Relaxed structures: P4/mmm TiAl(001) on Fm-3m Li3Sb(111)

14 cells of TiAl(001) on 6 of Li3Sb(111), with [310] along [10-1]; the film is strained by +4.5% and −3.9% in the plane and −0.6% along its normal. The learned potential PET-MAD placed the film on the substrate, for up to three pairs of terminations. DFT then relaxed up to 6 Å on each side of the interface, with the rest of the substrate held and the rest of the film rigid, and the same atoms of each slab alone.

The interface (42 Al, 108 Li, 36 Sb and 42 Ti atoms), relaxed in r2SCAN+rVV10:
228
Lattice="-9.2287 0 0 -2.3072 -11.9885 0 0 0 48" pbc="T T F"
Li -4.629 -8.006 7.325
Li -6.936 -4.01 7.325
Li -0.014 -0.013 7.325
Li -9.085 -10.578 7.75
Li -2.163 -6.582 7.75
Li -4.47 -2.586 7.75
Li -4.789 -10.763 7.858
Li -7.096 -6.767 7.858
Li -9.403 -2.771 7.858
Sb -2.381 -9.37 8.477
Sb -4.688 -5.374 8.477
Sb -6.995 -1.378 8.477
Sb -6.87 -9.3 8.736
Sb -9.177 -5.304 8.736
Sb -2.256 -1.308 8.736
Li -9.268 -8.023 9.361
Li -2.347 -4.027 9.361
Li -4.654 -0.03 9.361
Li -11.526 -11.984 9.763
Li -4.604 -7.988 9.763
Li -6.911 -3.992 9.763
Li -4.709 -10.715 10.564
Li -9.12 -10.611 10.616
Li -7.016 -6.719 10.564
Li -2.199 -6.615 10.616
Li -9.323 -2.723 10.564
Li -4.506 -2.619 10.616
Li -2.319 -9.338 11.426
Li -4.626 -5.342 11.426
Li -6.934 -1.346 11.426
Li -6.899 -9.314 11.525
Li -9.206 -5.318 11.525
Li -2.284 -1.322 11.525
Sb -9.229 -7.992 12.432
Sb -4.614 -7.992 12.432
Sb -6.921 -3.996 12.432
Sb -2.307 -3.996 12.432
Sb -4.614 0 12.432
Sb 0 0 12.432
Li -9.229 -10.656 13.374
Li -4.614 -10.656 13.374
Li -6.922 -6.66 13.374
Li -2.307 -6.66 13.374
Li -9.229 -2.664 13.374
Li -4.614 -2.664 13.374
Li -6.921 -9.324 14.316
Li -2.307 -9.324 14.316
Li -9.229 -5.328 14.316
Li -4.614 -5.328 14.316
Li -6.921 -1.332 14.316
Li -2.307 -1.332 14.316
Li -9.229 -7.992 15.258
Li -4.614 -7.992 15.258
Li -6.921 -3.996 15.258
Li -2.307 -3.996 15.258
Li -4.614 0 15.258
Li 0 0 15.258
Sb -9.229 -10.656 16.2
Sb -4.614 -10.656 16.2
Sb -6.922 -6.66 16.2
Sb -2.307 -6.66 16.2
Sb -9.229 -2.664 16.2
Sb -4.614 -2.664 16.2
Li -6.921 -9.324 17.142
Li -2.307 -9.324 17.142
Li -9.229 -5.328 17.142
Li -4.614 -5.328 17.142
Li -6.921 -1.332 17.142
Li -2.307 -1.332 17.142
Li -9.229 -7.992 18.084
Li -4.614 -7.992 18.084
Li -6.921 -3.996 18.084
Li -2.307 -3.996 18.084
Li -4.614 0 18.084
Li 0 0 18.084
Li -9.229 -10.656 19.026
Li -4.614 -10.656 19.026
Li -6.922 -6.66 19.026
Li -2.307 -6.66 19.026
Li -9.229 -2.664 19.026
Li -4.614 -2.664 19.026
Sb -6.921 -9.324 19.967
Sb -2.307 -9.324 19.967
Sb -9.229 -5.328 19.967
Sb -4.614 -5.328 19.967
Sb -6.921 -1.332 19.967
Sb -2.307 -1.332 19.967
Li -9.229 -7.992 20.909
Li -4.614 -7.992 20.909
Li -6.921 -3.996 20.909
Li -2.307 -3.996 20.909
Li -4.614 0 20.909
Li 0 0 20.909
Li -9.229 -10.656 21.851
Li -4.614 -10.656 21.851
Li -6.922 -6.66 21.851
Li -2.307 -6.66 21.851
Li -9.229 -2.664 21.851
Li -4.614 -2.664 21.851
Li -6.921 -9.324 22.793
Li -2.307 -9.324 22.793
Li -9.229 -5.328 22.793
Li -4.614 -5.328 22.793
Li -6.921 -1.332 22.793
Li -2.307 -1.332 22.793
Sb -11.443 -11.975 23.633
Sb -2.307 -3.975 23.597
Sb -9.247 -8.022 23.726
Sb -4.568 -7.963 23.709
Sb -4.564 -0.015 23.842
Sb -6.972 -4.017 23.875
Li -4.475 -10.639 24.542
Li -4.552 -2.697 24.518
Li -9.163 -10.735 24.631
Li -6.894 -6.883 24.635
Li -2.329 -6.5 24.693
Li -9.46 -2.546 24.654
Li -2.323 -9.271 25.299
Li -9.132 -5.285 25.319
Li -6.921 -1.77 25.749
Li -6.614 -10.03 26.136
Li -5.473 -4.921 26.078
Li -2.96 -0.849 26.092
Li -2.467 -3.848 26.265
Li -9.229 -0.176 26.282
Li -9.206 -8.244 26.441
Li -4.348 -7.6 26.508
Sb -3.869 -10.248 27.282
Sb -1.396 -6.085 27.388
Li -8.354 -4.642 28.111
Li -5.671 -0.487 28.148
Li -6.182 -3.458 28.427
Li -1.114 -3.354 28.418
Li -10.652 -10.766 28.461
Li -2.448 -8.2 28.501
Li -3.526 -5.191 28.541
Sb -3.729 -2.427 28.48
Sb -8.047 -1.546 28.471
Li -1.427 -0.797 28.47
Li -5.792 -11.467 28.601
Sb -8.08 -9.799 28.627
Li -5.553 -8.793 28.641
Sb -6.031 -6.161 28.566
Li -8.573 -7.182 28.654
Ti -1.414 -6.189 30.543
Ti -3.519 -9.826 30.628
Ti -9.069 -11.454 30.847
Ti -9.866 -8.875 30.802
Ti -4.262 -7.122 30.792
Ti -5.862 -1.965 30.818
Ti -7.053 -7.983 30.873
Ti -7.793 -5.397 30.889
Ti -5.011 -4.504 30.869
Ti -2.281 -3.634 30.911
Ti -8.685 -2.9 30.89
Ti -0.269 -0.347 30.911
Ti -6.313 -10.55 31.016
Ti -3.072 -1.072 30.978
Al -2.436 -7.985 32.689
Al -8.926 -7.13 32.727
Al -3.207 -5.434 32.738
Al -4.362 -11.373 32.808
Al -10.881 -10.544 32.756
Al -8.115 -9.694 32.796
Al -5.17 -8.818 32.759
Al -6.007 -6.263 32.772
Al -9.708 -4.597 32.762
Al -6.839 -3.688 32.788
Al -4.085 -2.842 32.815
Al -1.256 -1.997 32.823
Al -7.693 -1.142 32.807
Al -4.961 -0.294 32.822
Ti -9.039 -11.401 34.804
Ti -6.218 -10.537 34.767
Ti -3.413 -9.688 34.835
Ti -9.878 -8.83 34.77
Ti -7.048 -7.979 34.763
Ti -4.214 -7.128 34.766
Ti -1.443 -6.275 34.832
Ti -7.881 -5.431 34.76
Ti -5.059 -4.567 34.788
Ti -2.257 -3.718 34.781
Ti -8.678 -2.857 34.788
Ti -5.895 -1.993 34.813
Ti -3.094 -1.131 34.787
Ti -0.283 -0.269 34.795
Al -4.407 -11.409 36.805
Al -10.835 -10.553 36.805
Al -8.033 -9.697 36.805
Al -5.231 -8.84 36.805
Al -2.43 -7.984 36.805
Al -8.857 -7.128 36.805
Al -6.055 -6.271 36.805
Al -3.254 -5.415 36.805
Al -9.681 -4.559 36.805
Al -6.879 -3.702 36.805
Al -4.078 -2.846 36.805
Al -1.276 -1.99 36.805
Al -7.703 -1.133 36.805
Al -4.902 -0.277 36.805
Ti -9.023 -11.409 38.832
Ti -6.222 -10.553 38.832
Ti -3.42 -9.696 38.832
Ti -9.847 -8.84 38.832
Ti -7.046 -7.984 38.832
Ti -4.244 -7.128 38.832
Ti -1.442 -6.271 38.832
Ti -7.87 -5.415 38.832
Ti -5.068 -4.559 38.832
Ti -2.266 -3.702 38.832
Ti -8.694 -2.846 38.832
Ti -5.892 -1.99 38.832
Ti -3.09 -1.133 38.832
Ti -0.289 -0.277 38.832
Al -4.41 -11.409 40.759
Al -10.837 -10.553 40.759
Al -8.035 -9.697 40.759
Al -5.234 -8.84 40.759
Al -2.432 -7.984 40.759
Al -8.859 -7.128 40.759
Al -6.058 -6.271 40.759
Al -3.256 -5.415 40.759
Al -9.683 -4.559 40.759
Al -6.882 -3.702 40.759
Al -4.08 -2.846 40.759
Al -1.279 -1.99 40.759
Al -7.706 -1.133 40.759
Al -4.904 -0.277 40.759

The strained slab of P4/mmm TiAl(001) alone (42 Al and 42 Ti atoms), relaxed in r2SCAN+rVV10:
84
Lattice="-9.2287 0 0 -2.3072 -11.9885 0 0 0 23.04" pbc="T T F"
Ti -9.007 -11.412 6.537
Ti -6.206 -10.554 6.537
Ti -3.404 -9.698 6.537
Ti -9.831 -8.843 6.537
Ti -7.029 -7.987 6.537
Ti -4.228 -7.13 6.537
Ti -1.427 -6.273 6.537
Ti -7.853 -5.418 6.537
Ti -5.052 -4.562 6.537
Ti -2.249 -3.706 6.537
Ti -8.677 -2.849 6.537
Ti -5.875 -1.993 6.537
Ti -3.073 -1.137 6.537
Ti -0.272 -0.281 6.537
Al -4.392 -11.412 8.462
Al -10.819 -10.556 8.462
Al -8.018 -9.7 8.463
Al -5.216 -8.843 8.463
Al -2.414 -7.987 8.463
Al -8.842 -7.13 8.463
Al -6.04 -6.274 8.463
Al -3.238 -5.418 8.464
Al -9.665 -4.561 8.464
Al -6.864 -3.705 8.463
Al -4.062 -2.849 8.463
Al -1.26 -1.993 8.463
Al -7.687 -1.136 8.463
Al -4.886 -0.28 8.462
Ti -9.006 -11.412 10.497
Ti -6.204 -10.556 10.497
Ti -3.403 -9.7 10.497
Ti -9.83 -8.843 10.497
Ti -7.028 -7.987 10.497
Ti -4.227 -7.131 10.498
Ti -1.425 -6.274 10.498
Ti -7.852 -5.418 10.498
Ti -5.051 -4.561 10.497
Ti -2.249 -3.705 10.498
Ti -8.676 -2.849 10.498
Ti -5.874 -1.992 10.497
Ti -3.073 -1.136 10.497
Ti -0.271 -0.28 10.497
Al -4.391 -11.412 12.501
Al -10.818 -10.556 12.501
Al -8.016 -9.7 12.501
Al -5.215 -8.844 12.501
Al -2.413 -7.987 12.501
Al -8.84 -7.131 12.501
Al -6.039 -6.274 12.501
Al -3.237 -5.418 12.501
Al -9.664 -4.562 12.501
Al -6.863 -3.706 12.501
Al -4.061 -2.849 12.501
Al -1.26 -1.993 12.501
Al -7.687 -1.137 12.501
Al -4.885 -0.28 12.501
Ti -9.007 -11.412 14.529
Ti -6.205 -10.556 14.529
Ti -3.403 -9.7 14.529
Ti -9.831 -8.843 14.529
Ti -7.029 -7.987 14.529
Ti -4.227 -7.131 14.529
Ti -1.426 -6.274 14.529
Ti -7.853 -5.418 14.529
Ti -5.051 -4.562 14.529
Ti -2.25 -3.705 14.529
Ti -8.677 -2.849 14.529
Ti -5.875 -1.993 14.529
Ti -3.074 -1.137 14.529
Ti -0.272 -0.28 14.529
Al -4.393 -11.412 16.455
Al -10.82 -10.556 16.455
Al -8.019 -9.7 16.455
Al -5.217 -8.843 16.455
Al -2.416 -7.987 16.455
Al -8.843 -7.131 16.455
Al -6.041 -6.274 16.455
Al -3.24 -5.418 16.455
Al -9.667 -4.562 16.455
Al -6.865 -3.705 16.455
Al -4.064 -2.849 16.455
Al -1.262 -1.993 16.455
Al -7.689 -1.137 16.455
Al -4.888 -0.28 16.455

The interface (42 Al, 108 Li, 36 Sb and 42 Ti atoms), relaxed in r2SCAN+rVV10:
228
Lattice="-9.2287 0 0 -2.3072 -11.9885 0 0 0 48" pbc="T T F"
Li -4.629 -8.006 7.338
Li -6.936 -4.01 7.338
Li -0.014 -0.013 7.338
Li -9.085 -10.578 7.762
Li -2.163 -6.582 7.762
Li -4.47 -2.586 7.762
Li -4.789 -10.763 7.87
Li -7.096 -6.767 7.87
Li -9.403 -2.771 7.87
Sb -2.381 -9.37 8.49
Sb -4.688 -5.374 8.49
Sb -6.995 -1.378 8.49
Sb -6.87 -9.3 8.749
Sb -9.177 -5.304 8.749
Sb -2.256 -1.308 8.749
Li -9.268 -8.023 9.374
Li -2.347 -4.027 9.374
Li -4.654 -0.03 9.374
Li -11.526 -11.984 9.776
Li -4.604 -7.988 9.776
Li -6.911 -3.992 9.776
Li -4.709 -10.715 10.577
Li -9.12 -10.611 10.628
Li -7.016 -6.719 10.577
Li -2.199 -6.615 10.628
Li -9.323 -2.723 10.577
Li -4.506 -2.619 10.628
Li -2.319 -9.338 11.439
Li -4.626 -5.342 11.439
Li -6.934 -1.346 11.439
Li -6.899 -9.314 11.538
Li -9.206 -5.318 11.538
Li -2.284 -1.322 11.538
Sb -9.229 -7.992 12.445
Sb -4.614 -7.992 12.445
Sb -6.921 -3.996 12.445
Sb -2.307 -3.996 12.445
Sb -4.614 0 12.445
Sb 0 0 12.445
Li -9.229 -10.656 13.387
Li -4.614 -10.656 13.387
Li -6.922 -6.66 13.387
Li -2.307 -6.66 13.387
Li -9.229 -2.664 13.387
Li -4.614 -2.664 13.387
Li -6.921 -9.324 14.329
Li -2.307 -9.324 14.329
Li -9.229 -5.328 14.329
Li -4.614 -5.328 14.329
Li -6.921 -1.332 14.329
Li -2.307 -1.332 14.329
Li -9.229 -7.992 15.271
Li -4.614 -7.992 15.271
Li -6.921 -3.996 15.271
Li -2.307 -3.996 15.271
Li -4.614 0 15.271
Li 0 0 15.271
Sb -9.229 -10.656 16.213
Sb -4.614 -10.656 16.213
Sb -6.922 -6.66 16.213
Sb -2.307 -6.66 16.213
Sb -9.229 -2.664 16.213
Sb -4.614 -2.664 16.213
Li -6.921 -9.324 17.155
Li -2.307 -9.324 17.155
Li -9.229 -5.328 17.155
Li -4.614 -5.328 17.155
Li -6.921 -1.332 17.155
Li -2.307 -1.332 17.155
Li -9.229 -7.992 18.096
Li -4.614 -7.992 18.096
Li -6.921 -3.996 18.096
Li -2.307 -3.996 18.096
Li -4.614 0 18.096
Li 0 0 18.096
Li -9.229 -10.656 19.038
Li -4.614 -10.656 19.038
Li -6.922 -6.66 19.038
Li -2.307 -6.66 19.038
Li -9.229 -2.664 19.038
Li -4.614 -2.664 19.038
Sb -6.921 -9.324 19.98
Sb -2.307 -9.324 19.98
Sb -9.229 -5.328 19.98
Sb -4.614 -5.328 19.98
Sb -6.921 -1.332 19.98
Sb -2.307 -1.332 19.98
Li -9.229 -7.992 20.922
Li -4.614 -7.992 20.922
Li -6.921 -3.996 20.922
Li -2.307 -3.996 20.922
Li -4.614 0 20.922
Li 0 0 20.922
Li -9.229 -10.656 21.864
Li -4.614 -10.656 21.864
Li -6.922 -6.66 21.864
Li -2.307 -6.66 21.864
Li -9.229 -2.664 21.864
Li -4.614 -2.664 21.864
Li -6.921 -9.324 22.806
Li -2.307 -9.324 22.806
Li -9.229 -5.328 22.806
Li -4.614 -5.328 22.806
Li -6.921 -1.332 22.806
Li -2.307 -1.332 22.806
Sb -9.24 -8.027 23.714
Sb -2.345 -3.973 23.67
Sb -11.52 -11.963 23.813
Sb -4.623 -7.994 23.773
Sb -6.844 -3.991 23.758
Sb -4.611 -0.016 23.754
Li -9.214 -2.832 24.521
Li -4.651 -10.654 24.642
Li -2.225 -6.584 24.582
Li -9.188 -10.636 24.73
Li -7 -6.666 24.661
Li -4.569 -2.655 24.685
Li -2.538 -9.189 25.515
Li -7.162 -1.327 25.485
Li -4.631 -5.614 25.585
Li -1.913 -1.234 25.585
Li -6.811 -9.374 25.785
Li -9.205 -5.303 26.195
Li -9.208 -8.14 26.444
Li -2.356 -3.908 26.39
Li -4.537 -0.127 26.47
Li -6.709 -3.904 26.647
Li -4.689 -7.996 26.803
Li -11.37 -11.882 26.937
Sb -9.144 -2.638 27.194
Sb -2.418 -6.656 27.352
Sb -6.951 -6.608 27.5
Sb -4.543 -10.606 27.559
Sb -8.942 -10.69 27.721
Sb -4.402 -2.678 28.094
Li -2.177 -9.328 28.294
Li -6.921 -1.374 28.43
Li -1.927 -1.448 28.363
Li -4.739 -5.469 28.604
Li -6.885 -9.086 28.659
Li -9.415 -7.004 28.683
Li -1.861 -4.487 28.84
Li -6.375 -11.874 28.935
Li -8.224 -4.364 28.902
Al -4.875 -9.946 30.602
Al -8.016 -10.812 30.74
Al -5.903 -7.316 30.723
Al -2.97 -6.533 30.741
Al -3.865 -3.935 30.84
Al -4.782 -1.481 30.846
Al -10.66 -11.692 30.864
Al -2.134 -9.1 30.94
Al -8.718 -8.187 30.933
Al -9.459 -5.623 30.923
Al -1.002 -3.055 30.902
Al -7.51 -2.284 30.942
Al -1.843 -0.574 30.895
Al -6.658 -4.744 30.967
Ti -6.026 -11.637 32.566
Ti -6.811 -9.091 32.57
Ti -4.045 -8.232 32.637
Ti -3.237 -10.801 32.745
Ti -4.86 -5.697 32.681
Ti -9.62 -9.962 32.8
Ti -10.499 -7.358 32.828
Ti -7.641 -6.519 32.817
Ti -2.09 -4.811 32.759
Ti -2.872 -2.228 32.8
Ti -6.513 -0.532 32.755
Ti -8.49 -3.94 32.874
Ti -5.639 -3.098 32.852
Ti -9.296 -1.375 32.851
Al -10.627 -11.648 34.839
Al -7.78 -10.788 34.798
Al -5.047 -9.945 34.788
Al -2.241 -9.091 34.822
Al -8.627 -8.245 34.821
Al -5.833 -7.397 34.805
Al -3.08 -6.535 34.822
Al -9.477 -5.672 34.846
Al -6.649 -4.822 34.844
Al -3.861 -3.963 34.836
Al -1.088 -3.091 34.85
Al -4.669 -1.353 34.824
Al -1.911 -0.507 34.824
Al -7.474 -2.23 34.855
Ti -6.01 -11.658 36.849
Ti -3.208 -10.802 36.849
Ti -9.635 -9.945 36.849
Ti -6.834 -9.089 36.849
Ti -4.032 -8.233 36.849
Ti -10.459 -7.376 36.849
Ti -7.658 -6.52 36.849
Ti -4.856 -5.664 36.849
Ti -2.054 -4.808 36.849
Ti -8.482 -3.951 36.849
Ti -5.68 -3.095 36.849
Ti -2.879 -2.239 36.849
Ti -9.306 -1.382 36.849
Ti -6.504 -0.526 36.849
Al -10.623 -11.655 38.859
Al -7.822 -10.799 38.859
Al -5.02 -9.943 38.859
Al -2.218 -9.086 38.859
Al -8.646 -8.23 38.859
Al -5.844 -7.374 38.859
Al -3.042 -6.517 38.859
Al -9.47 -5.661 38.859
Al -6.668 -4.805 38.859
Al -3.866 -3.948 38.859
Al -1.065 -3.092 38.859
Al -7.492 -2.236 38.859
Al -4.69 -1.379 38.859
Al -1.889 -0.523 38.859
Ti -6.013 -11.658 40.765
Ti -3.211 -10.801 40.765
Ti -9.638 -9.945 40.765
Ti -6.837 -9.089 40.765
Ti -4.035 -8.232 40.765
Ti -10.462 -7.376 40.765
Ti -7.66 -6.52 40.765
Ti -4.859 -5.663 40.765
Ti -2.057 -4.807 40.765
Ti -8.485 -3.951 40.765
Ti -5.683 -3.094 40.765
Ti -2.881 -2.238 40.765
Ti -9.309 -1.382 40.765
Ti -6.507 -0.525 40.765

The strained slab of P4/mmm TiAl(001) alone (42 Al and 42 Ti atoms), relaxed in r2SCAN+rVV10:
84
Lattice="-9.2287 0 0 -2.3072 -11.9885 0 0 0 23.04" pbc="T T F"
Al -10.59 -11.662 6.579
Al -7.788 -10.805 6.579
Al -4.986 -9.949 6.578
Al -2.185 -9.093 6.579
Al -8.612 -8.236 6.579
Al -5.81 -7.38 6.579
Al -3.009 -6.524 6.579
Al -9.436 -5.667 6.579
Al -6.634 -4.811 6.579
Al -3.833 -3.955 6.579
Al -1.031 -3.098 6.579
Al -7.458 -2.242 6.579
Al -4.657 -1.386 6.578
Al -1.855 -0.529 6.579
Ti -5.975 -11.662 8.464
Ti -3.174 -10.805 8.463
Ti -9.601 -9.949 8.463
Ti -6.799 -9.093 8.463
Ti -3.998 -8.236 8.463
Ti -10.425 -7.38 8.463
Ti -7.623 -6.524 8.463
Ti -4.821 -5.667 8.463
Ti -2.02 -4.811 8.463
Ti -8.447 -3.955 8.463
Ti -5.645 -3.098 8.463
Ti -2.844 -2.242 8.463
Ti -9.271 -1.386 8.463
Ti -6.469 -0.529 8.463
Al -10.589 -11.662 10.528
Al -7.788 -10.805 10.528
Al -4.986 -9.949 10.528
Al -2.185 -9.093 10.528
Al -8.612 -8.236 10.527
Al -5.81 -7.38 10.528
Al -3.009 -6.524 10.528
Al -9.436 -5.667 10.527
Al -6.634 -4.811 10.528
Al -3.833 -3.955 10.528
Al -1.031 -3.098 10.528
Al -7.458 -2.242 10.528
Al -4.657 -1.386 10.528
Al -1.855 -0.529 10.528
Ti -5.975 -11.662 12.539
Ti -3.174 -10.805 12.539
Ti -9.601 -9.949 12.539
Ti -6.799 -9.093 12.539
Ti -3.998 -8.236 12.539
Ti -10.425 -7.38 12.539
Ti -7.623 -6.524 12.539
Ti -4.822 -5.667 12.539
Ti -2.02 -4.811 12.539
Ti -8.447 -3.955 12.539
Ti -5.645 -3.098 12.539
Ti -2.844 -2.242 12.539
Ti -9.271 -1.386 12.539
Ti -6.469 -0.529 12.539
Al -10.588 -11.659 14.549
Al -7.787 -10.802 14.549
Al -4.985 -9.946 14.549
Al -2.184 -9.09 14.549
Al -8.611 -8.233 14.549
Al -5.809 -7.377 14.549
Al -3.008 -6.521 14.549
Al -9.435 -5.665 14.549
Al -6.633 -4.808 14.549
Al -3.832 -3.952 14.549
Al -1.03 -3.095 14.549
Al -7.457 -2.239 14.549
Al -4.656 -1.383 14.549
Al -1.854 -0.527 14.549
Ti -5.978 -11.661 16.455
Ti -3.176 -10.805 16.455
Ti -9.604 -9.948 16.455
Ti -6.802 -9.092 16.455
Ti -4 -8.236 16.455
Ti -10.428 -7.379 16.455
Ti -7.626 -6.523 16.455
Ti -4.824 -5.667 16.455
Ti -2.023 -4.811 16.455
Ti -8.45 -3.954 16.455
Ti -5.648 -3.098 16.455
Ti -2.847 -2.242 16.455
Ti -9.274 -1.385 16.455
Ti -6.472 -0.529 16.455
